Relaxed point defects in Te2SOZn4 (I-4)

Each is one defect in a periodic cell, named by the atoms that it adds and removes. Nearby atoms may have rearranged, and its site needn't be the most stable one. Unless it was free, the lattice is the bulk crystal's, which may come from another functional.

One interstitial Zn atom (O6S6Te12Zn25, charge +1, atomic moments summing to 0.7 μB), loosely relaxed in r2SCAN:
49
Lattice="2.7738 -8.3215 -5.4591 2.7738 8.3215 -5.4591 8.3215 -2.7738 5.4591" pbc="T T T"
Te 5.539 -0.027 -10.884
Te 5.566 -2.834 -8.172
O 8.287 -0.037 -8.192
Zn 7.008 -1.013 -6.975
Zn 4.015 1.039 -6.951
Zn 4.037 -4.556 -6.874
S 5.506 -0.025 -5.504
S 5.538 -5.559 -5.386
Te 2.769 -2.761 -5.446
Te 8.316 -2.679 -5.425
Zn 8.553 -5.56 -5.181
Zn 6.549 1.515 -4.114
Zn 4.491 3.995 -4.129
Zn 4.511 -7.093 -3.955
Zn 6.473 -3.923 -3.973
Zn 4.528 -1.506 -3.964
Zn 12.126 -4.012 -3.913
Zn 10.101 -1.494 -3.932
O 5.531 2.774 -2.972
Te 8.27 0.038 -2.75
Te 2.765 -5.537 -2.727
O 5.546 -2.722 -2.703
O 11.102 -2.749 -2.729
Te 2.82 0.026 -2.674
O 11.089 2.777 -2.729
Te 8.318 5.506 -2.715
Te 8.324 -5.552 -2.633
Zn 6.714 3.807 -1.704
Zn 4.377 1.844 -1.563
Zn 6.713 -7.409 -1.456
Zn 4.312 -3.762 -1.491
Zn 1.217 -1.77 -1.476
Zn 6.833 -1.768 -1.474
Zn 9.83 1.775 -1.51
Zn 9.859 -9.365 -1.42
Zn 9.933 -3.712 -1.437
S 8.321 -8.317 0.001
Te 5.579 -5.541 -0.046
S 2.771 -2.774 -0.039
S 8.352 -2.789 0.016
Te 11.034 -0.014 -0.046
Te 5.559 -0.083 0.079
S 8.365 2.744 0.099
Zn 9.329 -6.78 1.486
Zn 7.328 -4.336 1.465
Zn 3.717 -1.286 1.499
Zn 9.382 -1.28 1.519
Zn 7.477 1.064 1.521
O 8.377 -0.077 2.82

O in place of one Zn atom (O7S6Te12Zn23, charge +2), loosely relaxed in r2SCAN:
48
Lattice="2.7738 -8.3215 -5.4591 2.7738 8.3215 -5.4591 8.3215 -2.7738 5.4591" pbc="T T T"
Te 5.476 -2.849 -8.236
Te 5.519 2.743 -8.199
Zn 7.09 -1.053 -7.013
Zn 3.941 -4.597 -6.924
Zn 3.981 0.983 -6.927
S 5.464 -0.157 -5.665
Te 8.534 2.555 -5.461
S 5.454 -5.554 -5.422
Te 8.27 -2.668 -5.36
S 5.555 5.491 -5.437
Te 2.787 8.268 -5.444
O 7.629 1.163 -4.33
Zn 4.544 -7.141 -3.971
Zn 6.471 -4.011 -4.007
Zn 4.529 -1.525 -4.043
Zn 10.113 -1.497 -3.963
Zn 4.645 3.912 -3.966
Zn 12.067 -3.97 -3.935
O 5.578 -8.388 -2.771
Te 2.786 0.046 -2.785
Te 8.4 0.255 -2.753
Te 8.229 -5.523 -2.712
O 5.475 -2.793 -2.715
O 11.047 -2.736 -2.727
Te 8.305 5.502 -2.717
O 5.384 3.023 -2.48
Zn 6.897 -7.525 -1.578
Zn 9.892 -9.396 -1.497
Zn 4.207 -3.821 -1.522
Zn 9.823 -3.76 -1.505
Zn 1.325 -1.732 -1.498
Zn 6.63 -1.73 -1.508
Zn 4.254 1.859 -1.477
Zn 9.903 2.038 -1.421
Zn 6.714 3.826 -1.371
S 8.255 -2.701 -0.099
S 8.374 -8.36 0.003
Te 11.055 -5.525 -0.04
Te 5.526 0.079 -0.025
Te 11.044 0.107 -0.021
S 8.265 2.832 0.072
Zn 3.83 -1.277 1.425
Zn 9.334 -6.758 1.467
Zn 7.369 -4.253 1.491
Zn 9.282 -1.229 1.451
Zn 7.311 1.236 1.498
O 8.388 -5.473 2.713
O 8.286 -0.014 2.716

O in place of one Zn atom (O7S6Te12Zn23, charge -2), loosely relaxed in r2SCAN:
48
Lattice="2.7738 -8.3215 -5.4591 2.7738 8.3215 -5.4591 8.3215 -2.7738 5.4591" pbc="T T T"
Te 5.553 -2.914 -8.389
O 8.279 -0.111 -8.209
Te 5.534 2.77 -8.135
Zn 4.029 -4.488 -6.963
Zn 6.94 -1.185 -7.002
Zn 3.989 0.897 -6.904
S 5.61 0.004 -5.572
S 11.116 -0.055 -5.467
S 5.555 5.472 -5.505
Te 8.36 -2.769 -5.446
Te 2.882 2.781 -5.443
S 5.436 -5.548 -5.35
O 7.013 2.759 -4.31
Zn 5.187 3.349 -4.242
Zn 4.621 -1.422 -4.091
Zn 6.569 -3.972 -4.009
Zn 4.474 -7.142 -3.92
Zn 12.082 -4.102 -3.908
Zn 10.053 -1.537 -3.876
Te 8.321 0.112 -2.932
O 5.58 -2.67 -2.795
O 11.067 -2.828 -2.725
Te 2.768 -0.02 -2.719
O 11.098 2.76 -2.728
Te 8.327 5.482 -2.708
Te 8.22 -5.575 -2.631
O 5.211 3.005 -2.348
Zn 4.347 -3.654 -1.579
Zn 6.857 -1.6 -1.595
Zn 9.88 -9.37 -1.509
Zn 9.825 -3.772 -1.462
Zn 1.234 -1.806 -1.464
Zn 9.832 1.676 -1.5
Zn 6.744 3.672 -1.459
Zn 6.677 -7.534 -1.423
Zn 4.179 1.789 -1.362
Te 5.647 -5.46 -0.118
Te 11.069 -5.529 0.016
S 8.327 -2.697 -0.025
Te 5.502 -0.014 0.019
S 8.298 2.712 0.024
Te 11.059 5.494 0.02
Zn 9.33 -6.805 1.486
Zn 7.38 -4.284 1.472
Zn 3.749 -1.346 1.461
Zn 9.394 -1.191 1.475
Zn 7.259 1.212 1.507
O 8.319 -0.001 2.731

S in place of one Zn atom (O6S7Te12Zn23, charge +2), loosely relaxed in r2SCAN:
48
Lattice="2.7738 -8.3215 -5.4591 2.7738 8.3215 -5.4591 8.3215 -2.7738 5.4591" pbc="T T T"
O 8.355 -0.174 -8.291
Te 5.457 -2.781 -8.187
Zn 7.162 -1.206 -7.071
Zn 3.979 -4.53 -6.878
Zn 4.011 1.101 -6.93
S 5.693 -0.152 -5.492
S 5.581 5.443 -5.507
Te 2.799 8.233 -5.456
S 5.467 -5.516 -5.384
Te 8.319 -2.728 -5.314
S 6.534 1.199 -4.161
Zn 4.569 -7.176 -4.004
Zn 6.426 -3.92 -3.988
Zn 10.171 -1.528 -3.984
Zn 4.506 4.039 -3.963
Zn 12.094 -3.965 -3.923
Zn 4.443 -1.522 -3.925
Te 2.809 -5.594 -2.76
Te 8.328 0.115 -2.77
Te 8.339 5.446 -2.761
O 5.497 -2.688 -2.693
O 11.094 -2.723 -2.677
Te 2.815 0.068 -2.671
Te 8.014 -5.425 -2.49
O 5.303 3.147 -2.48
Zn 9.949 -9.454 -1.521
Zn 6.85 -7.848 -1.527
Zn 4.309 -3.823 -1.529
Zn 1.314 -1.781 -1.501
Zn 9.845 -3.672 -1.434
Zn 6.681 -1.657 -1.44
Zn 4.245 1.954 -1.448
Zn 9.841 2.011 -1.427
Zn 6.708 3.855 -1.403
Te 6.027 -5.586 -0.426
Te 10.992 0.06 -0.063
S 8.456 -8.403 -0.018
Te 11.032 -5.506 -0.007
S 8.29 -2.645 -0.021
Te 5.492 0.146 0.031
S 8.235 2.831 0.105
Zn 3.851 -1.365 1.35
Zn 7.473 1.063 1.393
Zn 9.338 -6.779 1.507
Zn 7.41 -4.256 1.454
Zn 9.38 -1.251 1.513
O 8.34 -5.512 2.718
O 8.351 -0.018 2.758

S in place of one Zn atom (O6S7Te12Zn23, charge +1, atomic moments summing to 0.6 μB), relaxed in r2SCAN:
48
Lattice="2.7738 -8.3215 -5.4591 2.7738 8.3215 -5.4591 8.3215 -2.7738 5.4591" pbc="T T T"
Te 5.518 -2.798 -8.208
Zn 7.206 -1.159 -7.097
Zn 3.958 1.065 -6.994
Zn 3.999 -4.555 -6.907
S 5.627 -0.024 -5.635
Te 8.341 2.566 -5.605
S 5.565 5.465 -5.49
Te 2.795 8.267 -5.461
S 5.501 -5.53 -5.383
Te 2.81 -2.722 -5.448
Te 8.312 -2.67 -5.313
S 6.296 1.599 -4.507
Zn 4.561 -7.142 -3.994
Zn 6.524 -3.993 -3.956
Zn 4.593 3.952 -3.952
Zn 12.112 -4.012 -3.945
Zn 4.531 -1.503 -3.907
Zn 10.175 -1.518 -3.949
O 5.613 -8.405 -2.815
Te 2.768 -5.568 -2.784
Te 8.257 -5.537 -2.651
O 5.538 -2.75 -2.695
O 11.096 -2.795 -2.712
Te 2.819 0.069 -2.704
Te 8.304 5.5 -2.704
Te 8.524 -0.011 -2.612
O 5.362 3.099 -2.414
Zn 6.9 -7.562 -1.569
Zn 9.91 -9.392 -1.5
Zn 4.291 -3.815 -1.533
Zn 9.857 -3.755 -1.452
Zn 1.297 -1.769 -1.507
Zn 6.772 -1.723 -1.477
Zn 4.295 1.889 -1.398
Zn 9.869 1.943 -1.424
Zn 6.726 3.862 -1.32
S 8.411 -8.358 -0.013
S 8.253 -2.818 0.008
Te 5.556 0.05 -0.011
Te 11.003 0.012 -0.016
S 8.289 2.8 0.072
Zn 3.843 -1.313 1.373
Zn 9.351 -6.75 1.461
Zn 7.266 -4.322 1.523
Zn 9.283 -1.269 1.482
Zn 7.312 1.227 1.527
O 8.339 -5.524 2.713
O 8.326 -0.006 2.747

Te in place of one Zn atom (O6S6Te13Zn23, charge +2), loosely relaxed in r2SCAN:
48
Lattice="2.7738 -8.3215 -5.4591 2.7738 8.3215 -5.4591 8.3215 -2.7738 5.4591" pbc="T T T"
Te 5.491 -2.831 -8.2
Zn 7.208 -1.19 -7.123
Zn 4.016 0.998 -6.995
Zn 3.98 -4.58 -6.901
S 5.57 -0.26 -5.698
Te 2.801 8.268 -5.463
S 5.49 -5.527 -5.39
Te 8.274 -2.703 -5.316
Te 6.312 1.528 -4.083
Zn 4.565 -7.151 -3.987
Zn 12.103 -4 -3.963
Zn 4.472 -1.596 -3.958
Zn 10.158 -1.549 -4.011
Zn 4.493 4.093 -3.985
Zn 6.493 -4.017 -3.931
O 5.612 -8.415 -2.808
Te 2.793 -5.59 -2.753
Te 8.241 -5.547 -2.651
O 5.519 -2.756 -2.696
O 11.078 -2.774 -2.731
Te 2.839 0.088 -2.732
Te 8.329 5.512 -2.719
Te 8.397 0.112 -2.627
O 5.447 3.074 -2.501
Zn 6.899 -7.575 -1.568
Zn 9.912 -9.391 -1.495
Zn 4.287 -3.823 -1.523
Zn 9.854 -3.766 -1.479
Zn 1.327 -1.733 -1.517
Zn 6.698 -1.738 -1.443
Zn 4.273 1.911 -1.376
Zn 9.922 2.013 -1.395
Zn 6.773 3.922 -1.307
Te 5.72 -5.646 -0.159
Te 11.026 -0.009 -0.095
S 8.395 -8.372 0
Te 11.062 -5.545 -0.014
S 2.805 -2.827 -0.042
S 8.291 -2.745 -0.038
Te 5.545 0.082 -0.006
S 8.293 2.803 0.074
Zn 3.846 -1.3 1.378
Zn 9.334 -6.786 1.492
Zn 7.361 -4.259 1.503
Zn 9.312 -1.235 1.473
Zn 7.32 1.223 1.526
O 8.365 -5.5 2.718
O 8.324 -0.013 2.736

Te in place of one Zn atom (O6S6Te13Zn23, charge +1, atomic moments summing to 0.6 μB), loosely relaxed in r2SCAN:
48
Lattice="2.7738 -8.3215 -5.4591 2.7738 8.3215 -5.4591 8.3215 -2.7738 5.4591" pbc="T T T"
Te 5.499 -2.815 -8.197
Te 5.553 2.74 -8.166
Zn 7.201 -1.155 -7.1
Zn 3.963 1.001 -6.974
Zn 3.983 -4.559 -6.904
S 5.549 -0.207 -5.698
Te 2.807 8.271 -5.467
S 5.494 -5.522 -5.385
Te 8.3 -2.694 -5.351
Te 6.154 1.687 -4.16
Zn 4.556 -7.135 -3.974
Zn 6.54 -4.003 -3.953
Zn 12.11 -4.027 -3.972
Zn 4.517 -1.574 -3.973
Zn 10.172 -1.546 -3.966
Zn 4.486 4.094 -4.015
O 5.619 -8.394 -2.801
Te 8.273 -5.567 -2.677
O 5.546 -2.758 -2.709
O 11.098 -2.818 -2.735
Te 8.481 -0.026 -2.65
Te 2.833 0.072 -2.731
Te 8.315 5.525 -2.735
O 5.395 3.119 -2.466
Zn 9.904 -9.384 -1.501
Zn 6.879 -7.52 -1.534
Zn 4.328 -3.813 -1.508
Zn 9.854 -3.772 -1.476
Zn 1.307 -1.747 -1.523
Zn 6.785 -1.735 -1.487
Zn 9.867 1.886 -1.468
Zn 4.278 1.912 -1.368
Zn 6.78 3.902 -1.319
Te 5.646 -5.657 -0.077
S 2.81 -2.802 -0.054
S 8.4 -8.375 -0.009
Te 11.056 -5.544 0.019
S 8.292 -2.798 0.003
Te 11.042 0.018 -0.029
Te 5.578 0.069 -0.029
S 8.31 2.777 0.035
Zn 3.855 -1.275 1.368
Zn 9.333 -6.799 1.494
Zn 7.328 -4.294 1.528
Zn 9.314 -1.249 1.482
Zn 7.327 1.225 1.51
O 8.355 -5.526 2.724
O 8.328 -0.008 2.739

Zn in place of one O atom (O5S6Te12Zn25, charge +2), relaxed in r2SCAN:
48
Lattice="2.7738 -8.3215 -5.4591 2.7738 8.3215 -5.4591 8.3215 -2.7738 5.4591" pbc="T T T"
Te 5.575 -2.85 -8.151
Te 5.484 2.792 -8.176
Zn 7.145 -1.075 -7.023
Zn 4.024 0.984 -6.982
Zn 3.949 -4.547 -6.892
S 5.521 -0.145 -5.594
S 11.06 -0.009 -5.457
Te 13.855 -2.773 -5.445
Te 8.285 -2.73 -5.379
S 5.42 -5.503 -5.321
Zn 6.854 1.209 -4.419
Zn 4.267 4.297 -4.418
Zn 4.563 -1.594 -3.993
Zn 4.456 -7.092 -3.893
Zn 6.584 -4.052 -3.92
Zn 12.158 -4.008 -3.896
Zn 10.11 -1.523 -3.941
Te 2.781 0.016 -2.819
O 5.557 -8.324 -2.745
Te 8.361 -5.548 -2.701
O 5.57 -2.772 -2.741
O 11.091 -2.783 -2.73
Te 8.312 0.026 -2.692
Zn 5.575 2.745 -2.714
Zn 4.294 -3.771 -1.561
Zn 1.209 -1.687 -1.552
Zn 6.811 -7.33 -1.52
Zn 9.866 -3.759 -1.463
Zn 6.781 -1.8 -1.485
Zn 9.895 1.798 -1.53
Zn 9.851 -9.307 -1.435
Zn 3.937 1.465 -1.074
Zn 7.173 4.094 -1.067
Te 5.609 -5.473 -0.101
S 2.822 -2.656 -0.127
Te 11.007 -0.089 -0.078
Te 11.07 -5.526 0.015
S 8.324 -2.754 -0.003
Te 5.621 -0.043 0.058
S 8.469 2.706 0.108
Zn 9.29 -6.783 1.453
Zn 7.347 -4.302 1.453
Zn 3.773 -1.227 1.481
Zn 9.264 -1.207 1.508
Zn 7.326 1.255 1.543
O 8.32 -5.518 2.702
Te 5.574 -2.744 2.686
O 8.307 0.003 2.769

Zn in place of one O atom (O5S6Te12Zn25, charge +4), loosely relaxed in r2SCAN:
48
Lattice="2.7738 -8.3215 -5.4591 2.7738 8.3215 -5.4591 8.3215 -2.7738 5.4591" pbc="T T T"
Te 5.485 2.804 -8.168
Te 5.542 -2.806 -8.058
Zn 7.326 -1.166 -7.12
Zn 4.029 0.998 -7.112
Zn 3.895 -4.53 -6.822
S 5.507 -0.229 -5.561
Te 2.787 -8.261 -5.451
S 11.072 0.005 -5.453
Te 8.269 -2.743 -5.337
S 5.368 -5.431 -5.245
Zn 7.135 0.958 -4.503
Zn 4.121 4.529 -4.473
Zn 4.287 1.283 -4.333
Zn 10.166 -1.548 -3.989
Zn 4.463 -7.084 -3.862
Zn 12.239 -4 -3.904
Zn 4.52 -1.754 -3.915
Zn 6.589 -4.058 -3.843
O 11.119 -2.802 -2.754
O 5.613 -8.28 -2.75
Te 8.375 -5.518 -2.666
O 5.56 -2.809 -2.651
Te 2.748 0.076 -2.685
Te 8.433 -0.096 -2.636
Zn 9.703 1.959 -1.677
Zn 6.832 -7.291 -1.479
Zn 4.258 -3.806 -1.488
Zn 9.875 -3.718 -1.475
Zn 1.09 -1.772 -1.455
Zn 9.822 -9.282 -1.449
Zn 6.764 -1.826 -1.43
Zn 7.308 4.239 -0.959
Zn 3.885 1.482 -0.867
S 2.833 -2.579 -0.132
Te 10.934 -0.017 -0.112
Te 5.593 -5.467 -0.036
Te 11.017 -5.488 0.046
S 8.349 -2.731 0.02
Te 5.696 0.028 0.034
S 8.51 2.719 0.134
Zn 7.358 -4.261 1.448
Zn 9.277 -6.788 1.457
Zn 3.862 -1.142 1.454
Zn 9.187 -1.181 1.551
Zn 7.333 1.309 1.589
O 8.305 -5.509 2.692
Te 5.6 -2.706 2.67
O 8.301 0.051 2.801

Zn in place of one O atom (O5S6Te12Zn25, charge -2), loosely relaxed in r2SCAN:
48
Lattice="2.7738 -8.3215 -5.4591 2.7738 8.3215 -5.4591 8.3215 -2.7738 5.4591" pbc="T T T"
Te 5.562 -2.924 -8.425
O 8.34 -0.066 -8.165
Te 5.455 2.807 -8.091
Zn 7.048 -1.233 -7.103
Zn 4.091 -4.473 -6.934
Zn 3.854 1.005 -6.929
S 5.476 -0.194 -5.751
Te 8.304 -2.771 -5.43
Te 13.823 -2.808 -5.38
S 11.114 -0.018 -5.437
S 5.372 -5.542 -5.219
Zn 6.449 1.438 -4.428
Zn 4.497 -1.46 -4.012
Zn 10.031 -1.521 -3.961
Zn 12.027 -4.087 -3.935
Zn 6.541 -3.971 -3.945
Zn 6.355 3.952 -3.916
Zn 4.422 -7.148 -3.822
Zn 4.574 2.457 -3.365
Te 8.217 0.094 -2.854
Te 8.353 -5.579 -2.769
O 11.002 -2.797 -2.75
O 5.523 -2.69 -2.767
O 10.994 2.759 -2.718
Te 2.694 -0.039 -2.637
Te 8.412 5.557 -2.523
Zn 9.966 -9.271 -1.492
Zn 6.865 -7.408 -1.534
Zn 9.802 -3.792 -1.466
Zn 4.309 -3.698 -1.544
Zn 1.153 -1.801 -1.489
Zn 6.764 -1.676 -1.539
Zn 9.722 1.779 -1.467
Zn 6.217 3.475 -1.499
Zn 4.218 1.844 -1.137
Te 5.684 -5.507 -0.149
Te 11.034 -5.548 0.019
S 2.845 -2.737 -0.023
S 8.283 -2.739 -0.04
Te 11.049 0.035 0.008
S 8.196 2.82 -0.041
Te 5.556 -0.018 0.075
Zn 9.265 -6.765 1.509
Zn 7.299 -4.229 1.526
Zn 3.854 -1.29 1.538
Zn 9.336 -1.24 1.48
Zn 7.407 1.239 1.46
O 8.401 0.054 2.743

Zn in place of one O atom (O5S6Te12Zn25, charge -4), relaxed in r2SCAN:
48
Lattice="2.7738 -8.3215 -5.4591 2.7738 8.3215 -5.4591 8.3215 -2.7738 5.4591" pbc="T T T"
Te 5.572 -0.07 -10.825
Te 5.244 -2.997 -8.368
Te 5.468 2.752 -8.097
Zn 7.316 -1.329 -7.449
Zn 3.934 -4.625 -6.904
Zn 3.939 0.931 -6.894
S 5.592 -0.376 -5.904
Te 8.277 -2.727 -5.371
S 11.12 -0.041 -5.44
Te 2.816 2.792 -5.445
S 5.426 -5.551 -5.329
Zn 6.441 1.181 -4.446
Zn 4.562 -1.484 -4.058
Zn 11.977 -4.066 -4.004
Zn 6.545 -4.008 -3.98
Zn 4.471 -7.035 -3.86
Zn 10.045 -1.517 -3.923
Zn 5.223 5.017 -3.471
Zn 5.04 2.641 -3.399
Te 8.424 -5.551 -2.813
O 5.563 -2.728 -2.778
Te 8.268 0.035 -2.788
O 5.662 -7.986 -2.669
O 11.033 -2.801 -2.748
Te 2.792 0.064 -2.728
O 11.037 2.72 -2.731
Te 8.388 5.365 -2.534
Zn 1.212 -1.73 -1.602
Zn 9.87 -9.453 -1.487
Zn 4.35 -3.78 -1.538
Zn 9.848 -3.81 -1.476
Zn 6.775 -1.733 -1.495
Zn 6.905 -7.175 -1.427
Zn 9.791 1.756 -1.444
Zn 6.135 3.564 -1.437
Zn 4.417 1.754 -1.176
S 2.856 -2.634 -0.307
S 8.182 2.759 -0.076
Te 5.581 -5.513 -0.001
S 8.322 -2.792 -0.028
Te 11.031 -5.583 0.07
Te 5.521 -0.186 0.188
Zn 9.366 -1.228 1.428
Zn 7.406 1.161 1.428
Zn 9.298 -6.834 1.54
Zn 7.303 -4.285 1.527
Zn 3.705 -1.257 1.743
O 8.292 -0.104 2.738

Zn in place of one O atom (O5S6Te12Zn25, charge +1, atomic moments summing to 0.6 μB), loosely relaxed in r2SCAN:
48
Lattice="2.7738 -8.3215 -5.4591 2.7738 8.3215 -5.4591 8.3215 -2.7738 5.4591" pbc="T T T"
Te 5.543 -0.025 -10.886
Te 5.691 -2.989 -8.245
O 8.327 -0.049 -8.198
Te 5.477 2.806 -8.168
Zn 7.111 -1.151 -7.061
Zn 3.979 0.997 -7.024
Zn 4.043 -4.563 -6.888
S 5.5 -0.139 -5.708
Te 2.808 -2.731 -5.464
S 11.08 -0.001 -5.456
Te 8.269 -2.668 -5.306
S 5.457 -5.52 -5.249
Zn 6.571 1.488 -4.571
Zn 4.477 3.979 -4.544
Zn 4.567 -1.481 -3.987
Zn 4.457 -7.119 -3.87
Zn 6.572 -4.007 -3.882
Zn 12.186 -4.037 -3.863
Zn 10.077 -1.458 -3.905
O 11.066 -2.787 -2.764
Te 8.15 0.2 -2.821
Te 8.387 -5.564 -2.718
O 5.58 -2.686 -2.745
Te 2.887 0.139 -2.689
Zn 5.586 2.748 -2.71
Te 8.242 5.413 -2.612
Zn 4.321 -3.716 -1.592
Zn 1.222 -1.666 -1.576
Zn 9.805 1.864 -1.592
Zn 6.821 -7.364 -1.542
Zn 9.866 -3.767 -1.462
Zn 6.82 -1.691 -1.511
Zn 9.851 -9.371 -1.433
Zn 4.221 1.64 -0.948
Zn 6.88 3.84 -0.939
Te 5.634 -5.462 -0.181
S 2.809 -2.683 -0.17
Te 10.92 -0.071 -0.216
S 8.334 -2.735 -0.002
Te 5.617 -0.127 0.186
S 8.463 2.698 0.181
Zn 9.314 -6.736 1.43
Zn 7.278 -4.253 1.454
Zn 3.754 -1.359 1.546
Zn 9.34 -1.226 1.523
Zn 7.377 1.192 1.584
O 8.314 -5.477 2.673
O 8.351 -0.047 2.821

Zn in place of one O atom (O5S6Te12Zn25, charge +3, atomic moments summing to 0.6 μB), loosely relaxed in r2SCAN:
48
Lattice="2.7738 -8.3215 -5.4591 2.7738 8.3215 -5.4591 8.3215 -2.7738 5.4591" pbc="T T T"
Te 5.485 2.78 -8.16
Te 5.574 -2.841 -8.106
Zn 7.173 -1.061 -7.027
Zn 4.027 0.971 -7.01
Zn 3.917 -4.546 -6.879
S 5.514 -0.117 -5.517
S 11.077 -0.014 -5.456
Te 2.771 -8.29 -5.447
Te 8.262 -2.726 -5.363
S 5.408 -5.482 -5.318
Zn 6.934 1.248 -4.309
Zn 4.311 4.308 -4.339
Zn 4.554 -1.668 -3.98
Zn 10.151 -1.558 -3.969
Zn 4.472 -7.083 -3.896
Zn 6.569 -4.059 -3.894
Zn 12.205 -4.026 -3.894
Zn 4.491 1.756 -3.856
Te 2.754 0.034 -2.757
O 5.566 -8.313 -2.747
Te 8.348 -5.543 -2.694
O 5.56 -2.786 -2.704
O 11.117 -2.806 -2.735
Te 8.388 -0.043 -2.675
Zn 9.785 1.896 -1.605
Zn 9.832 -9.31 -1.465
Zn 6.828 -7.352 -1.513
Zn 4.288 -3.796 -1.531
Zn 9.868 -3.762 -1.482
Zn 6.769 -1.8 -1.465
Zn 1.117 -1.78 -1.436
Zn 3.986 1.548 -1.058
Zn 7.24 4.188 -1.011
Te 5.635 -5.485 -0.098
S 2.821 -2.654 -0.122
Te 10.936 -0.052 -0.133
Te 11.048 -5.52 0.026
S 8.328 -2.759 -0.008
Te 5.629 -0.007 0.031
S 8.472 2.714 0.116
Zn 7.349 -4.291 1.444
Zn 9.292 -6.797 1.461
Zn 3.792 -1.188 1.457
Zn 9.195 -1.211 1.502
Zn 7.31 1.273 1.551
O 8.314 -5.515 2.701
Te 5.581 -2.729 2.653
O 8.295 0.016 2.761

Zn in place of one O atom (O5S6Te12Zn25, charge -1, atomic moments summing to 0.6 μB), relaxed in r2SCAN:
48
Lattice="2.7738 -8.3215 -5.4591 2.7738 8.3215 -5.4591 8.3215 -2.7738 5.4591" pbc="T T T"
Te 5.587 -2.917 -8.374
O 8.307 -0.067 -8.179
Te 5.446 2.795 -8.116
Zn 7.029 -1.18 -7.051
Zn 4.075 -4.489 -6.921
Zn 3.859 1.008 -6.92
S 5.488 -0.111 -5.659
Te 8.308 -2.785 -5.453
S 11.093 -0.032 -5.474
Te 13.802 -2.839 -5.399
Te 2.749 2.798 -5.403
S 5.365 -5.558 -5.231
Zn 6.491 1.507 -4.346
Zn 6.547 -3.994 -3.97
Zn 4.505 -1.468 -4.005
Zn 10.039 -1.535 -3.971
Zn 6.439 4.006 -4.011
Zn 12.014 -4.098 -3.931
Zn 4.406 -7.149 -3.844
Zn 4.547 2.74 -3.304
Te 8.357 -5.579 -2.767
O 5.552 -2.694 -2.788
Te 8.23 0.098 -2.831
O 11.011 -2.797 -2.739
O 11.015 2.742 -2.738
Te 2.719 -0.021 -2.649
Te 8.342 5.472 -2.547
Zn 6.845 -7.417 -1.573
Zn 4.315 -3.7 -1.599
Zn 9.946 -9.299 -1.468
Zn 9.799 -3.785 -1.453
Zn 1.154 -1.799 -1.512
Zn 6.763 -1.687 -1.529
Zn 9.762 1.768 -1.469
Zn 6.214 3.394 -1.399
Zn 4.179 1.79 -1.156
Te 5.686 -5.504 -0.192
S 2.853 -2.715 -0.08
Te 11.051 -5.537 0.016
S 8.282 -2.734 -0.024
S 8.206 2.782 -0.037
Te 5.557 -0.03 0.085
Zn 9.276 -6.783 1.467
Zn 7.306 -4.265 1.5
Zn 3.817 -1.275 1.521
Zn 9.33 -1.247 1.489
Zn 7.4 1.219 1.479
O 8.375 0.019 2.763

Zn in place of one S atom (O6S5Te12Zn25, charge +2), loosely relaxed in r2SCAN:
48
Lattice="2.7738 -8.3215 -5.4591 2.7738 8.3215 -5.4591 8.3215 -2.7738 5.4591" pbc="T T T"
Te 5.47 -2.764 -8.263
Zn 7.202 -1.166 -7.262
Zn 3.854 1.169 -7.217
Zn 4.023 -4.549 -6.933
S 5.565 -5.522 -5.458
Te 2.82 -2.703 -5.49
Zn 5.525 0.022 -5.461
Te 8.275 2.656 -5.452
S 5.544 5.52 -5.472
Te 8.183 -2.679 -5.44
Te 2.825 2.71 -5.438
Zn 4.592 -7.124 -4.066
Zn 12.043 -3.957 -4.056
Zn 10.03 -1.469 -4.092
Zn 4.571 4.014 -3.976
Zn 6.52 -4.036 -3.914
Zn 4.37 -1.715 -3.695
Zn 6.74 1.703 -3.624
O 5.609 -8.331 -2.824
Te 2.813 -5.58 -2.79
O 11.005 -2.737 -2.832
Te 8.33 -5.537 -2.724
Te 2.808 0.038 -2.675
O 11.105 2.746 -2.737
Te 8.312 5.544 -2.728
O 5.532 -2.85 -2.617
Te 8.32 -0.07 -2.644
O 5.542 2.878 -2.635
Zn 9.882 -9.31 -1.517
Zn 6.813 -7.35 -1.533
Zn 9.835 -3.745 -1.512
Zn 1.22 -1.803 -1.478
Zn 9.892 1.764 -1.462
Zn 4.287 -3.874 -1.393
Zn 6.759 -1.833 -1.383
Zn 4.349 1.821 -1.412
Zn 6.784 3.896 -1.389
S 8.357 -8.296 -0.037
S 8.321 -2.838 0.041
Te 5.572 0.022 -0.004
S 8.321 2.773 -0.024
Zn 9.345 -6.747 1.445
Zn 3.842 -1.268 1.395
Zn 7.269 -4.36 1.504
Zn 9.304 -1.264 1.479
Zn 7.34 1.24 1.484
O 8.356 0.015 2.717
Te 8.324 -2.763 5.421

Zn in place of one S atom (O6S5Te12Zn25, charge +4), relaxed in r2SCAN:
48
Lattice="2.7738 -8.3215 -5.4591 2.7738 8.3215 -5.4591 8.3215 -2.7738 5.4591" pbc="T T T"
Te 5.474 -2.707 -8.252
Zn 7.372 -1.229 -7.357
Zn 4.006 -4.49 -6.906
Te 2.817 -2.638 -5.471
Te 2.784 2.748 -5.457
S 5.568 5.506 -5.47
S 5.539 -5.466 -5.436
Te 8.157 -2.671 -5.424
Te 8.3 2.578 -5.434
Zn 4.097 0.717 -4.515
Zn 10.043 -1.481 -4.182
Zn 4.648 -7.126 -4.088
Zn 12.097 -3.956 -4.119
Zn 6.523 -4.032 -3.882
Zn 4.589 4.119 -3.9
Zn 4.304 -1.842 -3.558
Zn 6.792 1.761 -3.546
O 5.682 -8.311 -2.871
O 10.998 -2.763 -2.922
Te 2.854 -5.599 -2.824
O 11.077 2.676 -2.772
Te 8.357 -5.508 -2.716
Te 8.308 -0.144 -2.683
O 5.535 2.91 -2.61
O 5.535 -2.893 -2.54
Te 2.719 0.064 -2.437
Zn 12.064 -1.484 -1.987
Zn 6.878 -7.362 -1.559
Zn 9.689 1.824 -1.649
Zn 9.893 -9.325 -1.547
Zn 9.825 -3.702 -1.545
Zn 1.112 -2.059 -1.396
Zn 6.791 3.954 -1.357
Zn 4.317 -3.958 -1.326
Zn 6.758 -1.86 -1.329
Zn 4.406 1.941 -1.283
S 8.405 -8.315 -0.068
Te 0.12 -0.003 -0.135
Te 5.622 0.056 -0.015
S 8.339 2.781 -0.041
S 8.342 -2.826 0.068
Zn 9.361 -6.798 1.418
Zn 3.918 -1.248 1.361
Zn 7.277 -4.365 1.459
Zn 9.21 -1.241 1.519
Zn 7.339 1.288 1.499
Te 5.57 -2.783 2.713
O 8.359 0.066 2.735
